Relaxed structures from a DFT study of the midpoint of the slip by 1/6[11-2] on (111) in a random fcc Ag0.917In0.083 alloy

They can include metastable forms and reference structures, such as a clean host or a free molecule. Learned potentials proposed many of the starting structures, and made any amorphous part.

The alloy (Ag66In6), relaxed in r2SCAN with the slip held at 50% of its length:
72
Lattice="8.7672 -5.0618 0 0 10.1235 0 -0.7306 0.4218 14.3871" pbc="T T T"
Ag 6.538 -3.749 1.346
Ag 8.042 -1.264 1.33
Ag 0.728 1.298 1.349
Ag 6.571 1.26 1.319
Ag 2.191 3.798 1.348
Ag 5.076 3.817 1.345
In 8.015 3.875 1.251
Ag 0.763 6.31 1.336
Ag 2.218 -1.263 1.366
Ag 5.125 -1.256 1.351
Ag 3.657 1.278 1.366
Ag 3.655 6.335 1.351
Ag 8.029 -2.954 3.727
Ag 0.747 -0.401 3.741
Ag 3.656 -0.424 3.741
Ag 6.556 -0.442 3.715
Ag 2.193 2.105 3.725
Ag 5.09 2.105 3.728
In 8.04 2.117 3.72
Ag 0.747 4.617 3.722
Ag 3.65 4.638 3.732
Ag 6.55 4.664 3.733
Ag 2.221 7.171 3.734
Ag 5.104 7.174 3.734
Ag 6.556 -2.147 6.115
Ag 2.192 0.407 6.109
Ag 5.085 0.406 6.123
Ag 0.736 2.909 6.094
Ag 3.661 2.936 6.098
Ag 6.557 2.964 6.126
Ag 2.219 5.484 6.111
Ag 5.118 5.48 6.11
Ag 8.034 5.474 6.115
Ag 0.748 8.023 6.13
Ag 3.656 8.009 6.119
In 8.021 0.358 6.188
Ag 2.204 -1.264 8.492
Ag 5.112 -1.281 8.506
Ag 8.016 -1.312 8.538
Ag 0.724 1.238 8.489
Ag 3.659 1.238 8.497
Ag 6.548 1.265 8.515
In 2.211 3.784 8.514
Ag 5.128 3.801 8.494
Ag 8.037 3.81 8.489
Ag 0.747 6.349 8.519
Ag 3.671 6.344 8.506
Ag 6.572 6.312 8.495
Ag 5.125 -2.955 10.886
Ag 8.027 -2.953 10.881
Ag 0.738 -0.416 10.859
Ag 3.673 -0.437 10.867
Ag 6.565 -0.437 10.889
Ag 2.187 2.105 10.891
Ag 5.088 2.11 10.884
In 8.032 2.113 10.895
Ag 0.732 4.634 10.912
Ag 3.665 4.652 10.913
Ag 6.557 4.657 10.871
Ag 2.225 7.175 10.897
Ag 8.032 -4.603 13.209
Ag 3.683 -2.127 13.28
Ag 6.573 -2.101 13.269
In 2.218 0.422 13.27
Ag 5.138 0.413 13.27
Ag 8.036 0.419 13.289
Ag 0.711 2.982 13.279
Ag 3.645 2.976 13.285
Ag 6.552 2.954 13.25
Ag 2.189 5.493 13.299
Ag 5.103 5.495 13.269
Ag 0.749 8.01 13.287

The alloy (Ag66In6), relaxed in r2SCAN with the slip held at 50% of its length:
72
Lattice="8.7672 -5.0618 0 0 10.1235 0 0 -0.8436 14.388" pbc="T T T"
Ag 7.274 0.828 1.213
Ag 1.492 5.886 1.215
Ag 4.393 5.908 1.249
Ag 7.291 -4.166 1.266
Ag 2.937 -1.693 1.282
Ag 5.834 -1.68 1.259
Ag 8.762 -1.676 1.251
Ag 1.461 0.907 1.287
Ag 4.384 0.862 1.266
Ag 2.934 3.391 1.257
Ag 5.83 3.393 1.264
In 8.757 3.415 1.274
In 8.765 0.863 3.645
Ag 8.759 -4.22 3.727
Ag 4.388 -1.686 3.725
Ag 7.284 -1.726 3.703
Ag 2.939 0.839 3.72
Ag 5.833 0.84 3.705
Ag 1.479 3.339 3.697
Ag 4.38 3.374 3.713
Ag 2.938 5.913 3.698
Ag 5.827 5.901 3.719
Ag 7.273 3.401 3.754
Ag 1.484 8.47 3.752
Ag 7.283 -3.415 6.11
Ag 2.926 -0.856 6.108
Ag 5.816 -0.86 6.107
In 8.755 -0.902 6.147
Ag 1.469 1.642 6.088
Ag 4.398 1.674 6.086
Ag 7.295 1.691 6.108
Ag 2.948 4.221 6.086
Ag 5.843 4.214 6.109
Ag 8.764 4.213 6.118
Ag 4.379 6.743 6.101
Ag 1.472 6.754 6.103
Ag 8.745 -2.575 8.522
Ag 5.838 -2.546 8.492
Ag 1.455 -0.024 8.491
Ag 4.392 -0.025 8.484
Ag 7.283 -0.008 8.495
In 2.945 2.525 8.499
Ag 5.865 2.53 8.484
Ag 8.766 2.544 8.475
Ag 7.3 5.048 8.498
Ag 1.478 5.081 8.49
Ag 4.402 5.078 8.491
Ag 2.928 7.594 8.476
Ag 4.397 -1.698 10.848
Ag 8.758 -4.221 10.884
Ag 7.292 -1.705 10.874
Ag 2.924 0.846 10.88
Ag 5.827 0.844 10.874
In 8.758 0.843 10.874
Ag 1.462 3.367 10.887
Ag 4.404 3.387 10.895
Ag 7.295 3.391 10.876
Ag 2.952 5.906 10.872
Ag 5.853 5.907 10.877
Ag 1.459 8.443 10.86
Ag 7.299 -3.361 13.26
Ag 8.765 -0.86 13.263
In 2.936 -0.836 13.252
Ag 5.855 -0.848 13.25
Ag 1.454 1.714 13.266
Ag 4.401 1.715 13.264
Ag 7.291 1.7 13.26
Ag 2.936 4.214 13.257
Ag 5.846 4.235 13.257
Ag 8.746 4.252 13.25
Ag 1.472 6.735 13.26
Ag 4.395 6.735 13.256

The alloy (Ag66In6), relaxed in r2SCAN with the slip held at 50% of its length:
72
Lattice="8.7672 -5.0618 0 0 10.1235 0 0.7306 0.4218 14.3887" pbc="T T T"
Ag 5.846 -1.69 1.244
Ag 8.766 -1.676 1.247
Ag 7.283 0.828 1.23
Ag 5.816 3.388 1.239
In 8.756 3.439 1.175
Ag 1.48 5.901 1.237
Ag 4.39 5.912 1.245
Ag 7.29 5.944 1.248
Ag 1.464 0.89 1.259
Ag 4.388 0.856 1.255
Ag 2.922 3.394 1.252
Ag 2.949 8.437 1.253
Ag 8.77 -3.366 3.644
Ag 7.265 -0.88 3.625
Ag 4.386 -0.844 3.634
Ag 2.926 1.696 3.623
Ag 5.807 1.679 3.628
In 8.737 1.674 3.63
Ag 1.472 4.211 3.62
Ag 4.388 4.222 3.622
Ag 7.291 4.236 3.648
Ag 5.85 6.741 3.644
Ag 2.965 6.757 3.627
Ag 1.49 9.305 3.641
Ag 5.115 -2.115 6.083
Ag 8.007 -2.143 6.099
Ag 0.72 0.406 6.094
Ag 3.635 0.411 6.069
Ag 6.528 0.396 6.093
Ag 2.179 2.911 6.068
Ag 5.116 2.939 6.069
Ag 8.026 2.952 6.102
Ag 3.699 5.494 6.081
Ag 6.587 5.476 6.096
Ag 2.218 8.025 6.092
In 0.749 5.429 6.167
Ag 8.037 -3.811 8.482
Ag 3.664 -1.262 8.464
Ag 6.57 -1.281 8.48
Ag 2.183 1.241 8.465
Ag 5.114 1.237 8.466
Ag 8.007 1.256 8.484
Ag 0.707 3.754 8.518
In 3.67 3.792 8.488
Ag 6.59 3.794 8.468
Ag 5.142 6.344 8.483
Ag 2.216 6.354 8.49
Ag 0.729 8.867 8.46
Ag 2.19 -0.416 10.833
Ag 5.131 -0.434 10.841
Ag 6.589 -2.951 10.866
Ag 8.023 -0.437 10.874
Ag 0.722 2.112 10.863
Ag 3.651 2.109 10.86
Ag 6.553 2.108 10.861
Ag 2.196 4.633 10.886
Ag 5.133 4.652 10.886
Ag 8.019 4.654 10.854
In 0.722 7.17 10.859
Ag 3.687 7.17 10.86
Ag 5.134 -2.128 13.245
In 3.67 0.432 13.232
Ag 6.59 0.418 13.25
Ag 0.708 0.468 13.205
Ag 8.009 2.955 13.235
Ag 6.572 5.498 13.245
Ag 2.209 7.993 13.234
Ag 8.036 -2.094 13.252
Ag 2.185 2.982 13.258
Ag 5.12 2.98 13.254
Ag 0.733 5.472 13.263
Ag 3.664 5.482 13.26

The alloy (Ag66In6), relaxed in r2SCAN with the slip held at 50% of its length:
72
Lattice="8.7672 -5.0618 0 0 10.1235 0 -0.7306 0.4218 14.3891" pbc="T T T"
Ag 7.287 -4.18 1.233
Ag 2.949 -1.688 1.241
Ag 5.849 -1.686 1.235
Ag 7.288 0.834 1.215
Ag 4.392 0.856 1.248
Ag -0.004 3.385 1.229
Ag 2.922 3.389 1.241
Ag 5.814 3.389 1.224
Ag 1.478 5.896 1.223
Ag 4.387 5.912 1.233
In -0.012 8.503 1.157
Ag 1.465 0.889 1.251
Ag 7.278 -0.865 3.609
Ag 1.478 -0.823 3.628
Ag 4.382 -0.847 3.619
Ag -0.009 1.691 3.618
Ag 2.932 1.684 3.615
Ag 5.82 1.685 3.617
Ag 1.477 4.198 3.614
Ag 4.388 4.219 3.611
Ag 7.283 4.241 3.624
In -0.005 6.749 3.626
Ag 5.84 6.749 3.617
Ag 2.951 6.75 3.621
Ag 7.288 -2.557 6.01
Ag 2.919 -0.023 5.994
Ag 5.796 -0.009 6.015
Ag 1.495 2.479 5.976
Ag 4.399 2.515 5.99
Ag 7.274 2.552 6.025
Ag 2.963 5.047 5.991
Ag 5.854 5.064 6
Ag 1.469 7.595 6.022
Ag 4.382 7.584 6.005
Ag -0.001 10.121 6.003
In -0.026 4.997 6.089
Ag 3.671 1.23 8.44
Ag 5.15 3.789 8.446
Ag 8.042 3.819 8.445
Ag 2.199 -1.268 8.452
Ag 5.1 -1.284 8.47
Ag 7.986 -1.292 8.526
Ag 0.729 1.252 8.453
Ag 6.552 1.257 8.457
In 2.227 3.777 8.477
Ag 3.671 6.332 8.463
Ag 6.573 6.318 8.463
Ag 0.73 6.353 8.481
Ag 0.732 -0.413 10.825
Ag 3.665 -0.434 10.827
Ag 2.193 2.107 10.848
Ag 5.093 2.106 10.84
In 8.027 2.111 10.842
Ag 6.562 4.657 10.838
Ag 2.225 7.169 10.85
Ag 5.124 -2.951 10.852
Ag 8.028 -2.953 10.853
Ag 6.553 -0.436 10.866
Ag 0.737 4.633 10.871
Ag 3.676 4.651 10.871
Ag 8.016 -4.594 13.196
Ag 6.572 -2.095 13.241
In 2.209 0.428 13.223
Ag 5.127 0.42 13.242
Ag 8.038 0.411 13.245
Ag 0.723 2.981 13.244
Ag 3.658 2.98 13.239
Ag 6.549 2.955 13.216
Ag 2.202 5.482 13.247
Ag 5.111 5.5 13.231
Ag 0.751 7.991 13.221
Ag 3.674 7.999 13.235

The alloy (Ag66In6), relaxed in r2SCAN with the slip held at 50% of its length:
72
Lattice="8.7672 -5.0618 0 0 10.1235 0 0 -0.8436 14.3915" pbc="T T T"
In 8.754 3.444 1.135
Ag 7.288 -4.181 1.219
Ag 2.951 -1.69 1.225
Ag 5.848 -1.683 1.223
Ag 7.287 0.838 1.205
Ag 1.465 0.885 1.237
Ag 4.387 0.854 1.234
Ag -0.001 3.384 1.218
Ag 2.923 3.39 1.228
Ag 5.812 3.389 1.214
Ag 1.478 5.898 1.209
Ag 4.389 5.91 1.224
Ag 5.842 -3.373 3.604
Ag 8.76 -3.374 3.604
Ag 7.283 -0.862 3.596
Ag 1.481 -0.827 3.61
Ag 4.384 -0.844 3.605
Ag 2.924 1.689 3.606
Ag 5.814 1.688 3.604
In 8.766 1.685 3.608
Ag 1.481 4.201 3.6
Ag 4.381 4.219 3.605
Ag 7.279 4.236 3.612
Ag 2.954 6.747 3.606
Ag 8.764 -5.072 5.983
Ag 7.29 -2.57 5.992
Ag 4.39 -2.533 5.983
Ag 2.924 -0.012 5.977
Ag 5.817 -0.017 5.99
Ag 1.466 2.488 5.979
Ag 4.386 2.521 5.978
Ag 7.281 2.541 6.002
Ag 2.949 5.061 5.994
Ag 5.844 5.059 5.984
Ag 1.479 7.604 5.998
In 8.758 -0.073 6.082
Ag 7.293 -4.246 8.372
Ag 8.759 -1.762 8.445
Ag 2.937 -1.677 8.354
Ag 5.856 -1.7 8.381
Ag 1.456 0.794 8.362
Ag 4.396 0.807 8.362
Ag 7.283 0.856 8.382
In 2.938 3.359 8.421
Ag 5.844 3.378 8.376
Ag 8.756 3.391 8.363
Ag 4.397 5.94 8.374
Ag 1.482 5.958 8.388
Ag 8.762 -4.196 10.81
Ag 4.394 -1.702 10.804
Ag 2.926 0.849 10.815
Ag 5.825 0.839 10.833
In 8.754 0.837 10.826
Ag 7.294 3.4 10.823
Ag 2.95 5.903 10.842
Ag 5.852 5.905 10.836
Ag 1.463 8.452 10.792
Ag 7.286 -1.709 10.863
Ag 1.47 3.359 10.89
Ag 4.406 3.372 10.881
Ag 7.304 -3.364 13.231
Ag 8.766 -0.854 13.24
In 2.938 -0.836 13.199
Ag 5.856 -0.844 13.233
Ag 1.456 1.707 13.239
Ag 4.389 1.707 13.233
Ag 7.278 1.695 13.205
Ag 2.935 4.218 13.247
Ag 5.845 4.233 13.223
Ag 8.748 4.269 13.161
Ag 1.478 6.731 13.205
Ag 4.405 6.733 13.223

The alloy (Ag66In6), relaxed in r2SCAN with the slip held at 50% of its length:
72
Lattice="8.7672 -5.0618 0 0 10.1235 0 0.7306 0.4218 14.3892" pbc="T T T"
In 8.753 3.443 1.124
Ag 5.847 -1.685 1.209
Ag 8.763 -1.681 1.205
Ag 7.289 0.835 1.198
Ag 1.47 0.885 1.224
Ag 4.391 0.857 1.223
Ag 2.922 3.39 1.214
Ag 5.816 3.392 1.206
Ag 1.479 5.893 1.193
Ag 4.387 5.912 1.206
Ag 7.284 5.945 1.205
Ag 2.949 8.437 1.214
Ag 8.759 -3.376 3.592
Ag 7.281 -0.867 3.584
Ag 4.385 -0.844 3.596
Ag 2.928 1.688 3.591
Ag 5.818 1.69 3.596
In 8.766 1.688 3.591
Ag 1.477 4.196 3.582
Ag 4.382 4.219 3.589
Ag 7.283 4.241 3.604
Ag 2.952 6.746 3.591
Ag 5.839 6.749 3.592
Ag 1.479 9.301 3.601
Ag 7.286 -2.57 5.976
Ag 2.924 -0.013 5.972
Ag 5.815 -0.014 5.985
Ag 1.466 2.487 5.958
Ag 4.391 2.519 5.964
Ag 7.287 2.54 5.998
Ag 2.949 5.061 5.97
Ag 5.848 5.058 5.973
Ag 8.765 5.053 5.983
Ag 1.478 7.601 5.989
Ag 4.387 7.587 5.974
In 8.752 -0.068 6.053
Ag 5.84 -1.703 8.364
Ag 8.744 -1.733 8.403
Ag 1.453 0.817 8.354
Ag 4.39 0.82 8.36
Ag 7.281 0.842 8.389
In 2.94 3.368 8.381
Ag 5.862 3.378 8.365
Ag 8.769 3.385 8.355
Ag 1.479 5.927 8.377
Ag 4.404 5.919 8.359
Ag 7.302 5.89 8.356
Ag 2.932 8.436 8.35
Ag 8.748 -3.375 10.743
Ag 4.39 -0.859 10.722
Ag 2.905 1.685 10.749
Ag 5.854 6.746 10.739
Ag 2.961 6.751 10.746
Ag 1.467 9.287 10.728
Ag 7.282 -0.861 10.762
Ag 5.828 1.69 10.761
In 8.773 1.688 10.772
Ag 1.461 4.212 10.775
Ag 4.41 4.234 10.777
Ag 7.304 4.236 10.751
Ag 5.124 -2.125 13.195
Ag 8.032 -2.098 13.208
In 3.678 0.433 13.182
Ag 6.595 0.421 13.226
Ag 0.712 0.466 13.159
Ag 2.188 2.976 13.221
Ag 5.126 2.981 13.226
Ag 8.011 2.958 13.201
Ag 0.737 5.47 13.228
Ag 3.657 5.483 13.215
Ag 6.564 5.497 13.198
Ag 2.204 7.994 13.187

The alloy (Ag66In6), relaxed in r2SCAN with the slip held at 50% of its length:
72
Lattice="8.7672 -5.0618 0 0 10.1235 0 -0.7306 0.4218 14.3892" pbc="T T T"
Ag 5.097 -1.263 1.345
Ag 8.02 -1.268 1.333
Ag 0.728 1.248 1.343
In 2.197 3.795 1.322
Ag 5.153 3.795 1.348
Ag 0.706 6.345 1.332
Ag 3.653 6.333 1.319
Ag 6.601 6.311 1.316
Ag 3.659 1.258 1.365
Ag 6.582 1.281 1.372
Ag 8.046 3.799 1.354
Ag 2.173 8.859 1.351
Ag 8.054 -2.956 3.729
In 5.132 -2.947 3.712
Ag 0.727 -0.406 3.737
Ag 3.645 -0.395 3.74
Ag 6.582 -0.398 3.734
Ag 2.194 2.099 3.739
Ag 5.124 2.109 3.743
Ag 8.032 2.125 3.729
Ag 0.706 4.641 3.705
Ag 3.671 4.618 3.716
Ag 6.596 4.627 3.735
Ag 2.169 7.216 3.691
In 2.177 5.552 6.041
Ag 8.04 -4.636 6.12
Ag 3.658 -2.065 6.136
Ag 6.583 -2.098 6.129
Ag 2.19 0.431 6.111
Ag 5.116 0.434 6.122
Ag 8.006 0.436 6.108
Ag 0.712 2.943 6.095
Ag 3.67 2.944 6.105
Ag 6.579 2.959 6.119
Ag 5.141 5.484 6.124
Ag 0.711 8.054 6.117
Ag 5.12 -1.266 8.503
Ag 8.01 -1.268 8.498
Ag 0.707 1.242 8.49
Ag 3.67 1.245 8.493
Ag 6.577 1.265 8.498
In 2.191 3.795 8.502
Ag 5.144 3.799 8.503
Ag 8.03 3.796 8.502
Ag 3.669 6.35 8.512
Ag 6.574 6.326 8.505
Ag 0.706 6.35 8.509
Ag 2.184 8.859 8.502
Ag 8.008 -2.97 10.887
Ag 3.662 -0.463 10.87
Ag 6.583 -0.435 10.871
Ag 5.141 2.108 10.88
Ag 8.038 2.107 10.885
Ag 0.714 4.649 10.896
Ag 6.578 4.634 10.888
Ag 3.671 4.652 10.901
Ag 2.187 7.164 10.889
Ag 5.114 7.156 10.88
Ag 0.709 9.662 10.889
In 2.177 2.04 10.969
Ag 6.588 -2.137 13.257
Ag 2.173 0.377 13.323
In 5.14 0.41 13.301
Ag 8.056 0.422 13.257
Ag 0.705 2.947 13.282
Ag 3.665 2.973 13.296
Ag 6.586 2.969 13.288
Ag 2.198 5.497 13.255
Ag 5.119 5.484 13.267
Ag 8.026 5.47 13.285
Ag 0.726 8.004 13.275
Ag 3.649 7.991 13.261

The alloy (Ag66In6), relaxed in r2SCAN with the slip held at 50% of its length:
72
Lattice="8.7672 -5.0618 0 0 10.1235 0 0 -0.8436 14.3915" pbc="T T T"
Ag 7.329 -4.216 1.213
Ag 1.441 5.927 1.23
Ag 4.392 5.921 1.203
Ag 2.917 -1.71 1.283
Ag 5.849 -1.692 1.278
Ag 8.747 -1.683 1.261
Ag 1.45 0.818 1.27
Ag 4.385 0.828 1.301
Ag 7.317 0.859 1.289
In 2.909 3.381 1.267
Ag 5.872 3.376 1.251
Ag 0.007 8.437 1.257
Ag 2.914 5.981 3.649
Ag 7.319 -1.651 3.731
Ag 4.378 -1.638 3.731
Ag -0.001 0.84 3.717
Ag 2.911 0.827 3.731
Ag 5.86 0.833 3.739
Ag 4.405 3.321 3.706
Ag 7.319 3.34 3.719
Ag 1.438 3.363 3.711
Ag 0.012 5.918 3.712
In 5.86 5.921 3.672
Ag 1.448 8.464 3.721
In 2.913 4.292 6.011
Ag 7.308 -3.364 6.115
Ag 2.919 -0.833 6.11
Ag 5.847 -0.831 6.116
Ag 8.739 -0.826 6.104
Ag 1.437 1.678 6.091
Ag 4.401 1.675 6.096
Ag 7.312 1.689 6.111
Ag 5.871 4.219 6.099
Ag 1.445 6.788 6.101
Ag 4.389 6.792 6.115
Ag -0.001 9.283 6.109
Ag 5.846 -2.533 8.487
Ag 8.737 -2.531 8.489
Ag 1.434 -0.018 8.482
Ag 4.404 -0.017 8.484
Ag 7.306 0 8.488
In 2.921 2.533 8.486
Ag 5.876 2.533 8.487
Ag 8.765 2.529 8.489
Ag 1.438 5.08 8.497
Ag 4.403 5.079 8.493
Ag 7.304 5.061 8.489
Ag 2.916 7.592 8.49
Ag 8.734 -4.233 10.879
Ag 4.387 -1.728 10.856
Ag 7.31 -1.698 10.859
Ag 5.874 0.847 10.868
Ag 1.442 3.38 10.888
Ag 4.401 3.382 10.884
Ag 7.312 3.37 10.869
Ag 0.003 5.901 10.87
Ag 2.922 5.896 10.875
Ag 5.845 5.89 10.865
Ag 1.443 8.399 10.874
In 2.909 0.774 10.958
Ag 2.921 4.228 13.244
Ag 5.858 4.218 13.238
Ag 4.378 6.73 13.246
Ag 7.311 -3.395 13.251
Ag 2.903 -0.894 13.324
In 5.861 -0.851 13.286
Ag 1.433 1.679 13.279
Ag 4.4 1.705 13.28
Ag 7.327 1.703 13.262
Ag 0.011 4.219 13.251
Ag 1.459 6.739 13.254
Ag 0 9.265 13.262

The alloy (Ag66In6), relaxed in r2SCAN with the slip held at 50% of its length:
72
Lattice="8.7672 -5.0618 0 0 10.1235 0 0.7306 0.4218 14.3891" pbc="T T T"
Ag 5.846 -1.685 1.245
Ag 5.878 3.376 1.244
Ag 8.777 3.373 1.242
Ag 1.438 5.92 1.228
Ag 4.39 5.912 1.223
Ag 7.329 5.894 1.222
Ag 2.913 8.436 1.241
Ag 8.746 -1.684 1.253
Ag 1.448 0.826 1.256
Ag 4.385 0.834 1.269
Ag 7.318 0.856 1.267
In 2.913 3.373 1.251
Ag 8.803 -3.367 3.648
Ag 4.382 -0.83 3.641
Ag 2.928 1.665 3.649
Ag 5.852 1.689 3.641
Ag 8.753 1.706 3.624
Ag 1.438 4.226 3.636
Ag 4.383 4.192 3.613
Ag 7.324 4.213 3.63
Ag 2.872 6.776 3.567
In 5.88 6.768 3.616
Ag 1.459 9.289 3.631
Ag 7.324 -0.809 3.653
In 3.627 5.549 6.005
Ag 5.148 -2.058 6.118
Ag 8.052 -2.094 6.103
Ag 0.74 0.42 6.093
Ag 3.652 0.424 6.091
Ag 6.572 0.445 6.099
Ag 2.16 2.931 6.069
Ag 5.122 2.95 6.072
Ag 8.035 2.962 6.089
Ag 0.682 5.493 6.079
Ag 6.616 5.499 6.103
Ag 2.174 8.041 6.084
Ag 8.041 -3.797 8.482
Ag 3.644 -1.269 8.476
Ag 6.585 -1.262 8.479
Ag 2.169 1.243 8.469
Ag 5.131 1.244 8.466
Ag 8.035 1.268 8.475
Ag 0.706 3.798 8.477
In 3.648 3.797 8.468
Ag 6.604 3.795 8.472
Ag 2.164 6.349 8.485
Ag 5.13 6.347 8.48
Ag 0.726 8.858 8.476
Ag 5.118 -0.468 10.843
Ag 8.045 -0.434 10.846
Ag 6.575 -2.967 10.852
Ag 2.173 -0.46 10.861
In 3.641 2.043 10.936
Ag 0.7 2.094 10.87
Ag 6.602 2.11 10.853
Ag 2.173 4.649 10.879
Ag 5.131 4.649 10.871
Ag 8.04 4.633 10.86
Ag 0.735 7.169 10.859
Ag 3.649 7.16 10.865
Ag 5.107 -2.137 13.239
Ag 8.041 -2.136 13.243
Ag 8.057 2.968 13.247
Ag 0.744 5.486 13.241
Ag 3.654 5.494 13.238
Ag 6.586 5.486 13.236
Ag 2.188 8.001 13.242
Ag 0.727 0.405 13.251
Ag 3.632 0.376 13.287
In 6.592 0.416 13.26
Ag 2.166 2.95 13.266
Ag 5.135 2.976 13.262

The alloy (Ag66In6), relaxed in r2SCAN with the slip held at 50% of its length:
72
Lattice="8.7672 -5.0618 0 0 10.1235 0 -0.7306 0.4218 14.3887" pbc="T T T"
Ag 5.843 -1.687 1.234
Ag 1.443 0.829 1.24
Ag -0.023 3.375 1.232
In 2.914 3.376 1.235
Ag 5.879 3.375 1.233
Ag 1.447 5.92 1.22
Ag 4.388 5.913 1.208
Ag 7.324 5.894 1.208
Ag 0.013 8.434 1.228
Ag 2.914 8.434 1.231
Ag 4.382 0.838 1.261
Ag 7.323 0.855 1.253
In 5.862 -3.37 3.606
Ag 1.461 -0.829 3.612
Ag 4.375 -0.819 3.629
Ag 7.306 -0.815 3.627
Ag 0.014 1.69 3.626
Ag 2.92 1.678 3.634
Ag 5.856 1.684 3.63
Ag 1.432 4.227 3.61
Ag 4.408 4.192 3.604
Ag 7.334 4.202 3.61
Ag -0.005 6.764 3.614
Ag 2.899 6.792 3.576
In 2.941 5.117 5.926
Ag 4.371 -2.489 6.025
Ag 7.308 -2.517 6.025
Ag 0.012 0.008 5.998
Ag 2.912 0.016 6
Ag 5.827 0.011 6.024
Ag 1.451 2.532 5.991
Ag 4.41 2.52 6.001
Ag 7.307 2.537 6.011
Ag -0.048 5.087 6.001
Ag 5.891 5.051 6.013
Ag 1.431 7.627 5.994
Ag 0.716 1.247 8.446
Ag 2.195 8.849 8.45
Ag 5.118 -1.275 8.471
Ag 7.999 -1.257 8.466
Ag 3.682 1.241 8.453
Ag 6.578 1.266 8.46
In 2.162 3.81 8.463
Ag 5.157 3.788 8.466
Ag 8.042 3.804 8.45
Ag 3.664 6.334 8.473
Ag 6.58 6.324 8.472
Ag 0.69 6.363 8.469
Ag 3.656 -0.468 10.834
Ag 6.579 -0.434 10.839
Ag 5.141 2.109 10.841
Ag 8.038 2.111 10.849
Ag 6.582 4.633 10.849
Ag 2.19 7.159 10.846
Ag 5.113 7.152 10.842
Ag 0.714 9.663 10.845
Ag 8.008 -2.966 10.855
In 2.181 2.045 10.919
Ag 3.672 4.644 10.856
Ag 0.707 4.656 10.864
Ag 6.581 -2.136 13.229
Ag 8.052 0.426 13.233
Ag 0.702 2.951 13.248
Ag 3.67 2.974 13.248
Ag 6.595 2.971 13.237
Ag 2.194 5.496 13.22
Ag 5.125 5.485 13.222
Ag 8.033 5.469 13.237
Ag 0.73 7.999 13.23
Ag 3.646 7.985 13.225
Ag 2.169 0.376 13.277
In 5.132 0.412 13.251

The alloy (Ag66In6), relaxed in r2SCAN with the slip held at 50% of its length:
72
Lattice="8.7672 -5.0618 0 0 10.1235 0 0 -0.8436 14.388" pbc="T T T"
Ag 7.327 -4.231 1.199
Ag 2.913 -1.684 1.21
Ag 5.847 -1.689 1.214
Ag 8.749 -1.687 1.22
Ag 1.45 0.828 1.218
Ag 4.382 0.837 1.234
Ag 7.319 0.854 1.246
In 2.914 3.375 1.22
Ag 5.875 3.374 1.222
Ag 1.448 5.924 1.22
Ag 4.385 5.913 1.206
Ag 0.008 8.434 1.217
In 5.867 -3.368 3.595
Ag 1.456 -0.83 3.596
Ag 4.377 -0.819 3.603
Ag 7.314 -0.819 3.609
Ag 0.02 1.688 3.61
Ag 2.921 1.674 3.619
Ag 5.851 1.686 3.618
Ag 8.76 1.702 3.602
Ag 1.438 4.226 3.599
Ag 4.401 4.198 3.604
Ag 7.325 4.202 3.603
Ag 2.9 6.793 3.571
In 2.91 5.12 5.947
Ag 8.766 -5.058 5.984
Ag 4.391 -2.485 6.005
Ag 7.32 -2.517 6.008
Ag 2.92 0.005 5.975
Ag 5.849 0.013 5.986
Ag 8.739 0.016 5.987
Ag 1.45 2.528 5.985
Ag 4.395 2.526 5.991
Ag 7.302 2.537 5.993
Ag 5.87 5.059 6.008
Ag 1.438 7.633 5.984
Ag 1.429 0.818 8.339
Ag 4.407 0.81 8.342
Ag 7.302 -4.218 8.381
Ag 2.914 -1.686 8.367
Ag 5.861 -1.683 8.374
Ag 8.755 -1.684 8.389
Ag 7.311 0.842 8.369
In 2.92 3.355 8.448
Ag 5.861 3.367 8.396
Ag 8.75 3.378 8.375
Ag 1.439 5.944 8.391
Ag 4.402 5.941 8.397
Ag 8.753 -4.237 10.83
Ag 4.384 -1.751 10.807
Ag 7.306 -1.706 10.828
In 2.913 0.803 10.82
Ag 5.859 0.849 10.812
Ag 8.756 0.837 10.835
Ag 7.315 3.372 10.845
Ag 2.917 5.894 10.843
Ag 5.856 5.889 10.837
Ag 1.447 8.384 10.828
Ag 1.429 3.39 10.881
Ag 4.414 3.394 10.879
Ag 7.323 -3.403 13.217
Ag 2.901 -0.878 13.231
In 5.859 -0.851 13.229
Ag 1.446 1.675 13.221
Ag 4.394 1.701 13.221
Ag 7.318 1.701 13.226
Ag 0.01 4.223 13.231
Ag 2.92 4.235 13.219
Ag 5.858 4.222 13.225
Ag 1.454 6.735 13.222
Ag 4.377 6.722 13.216
Ag 0.001 9.263 13.225
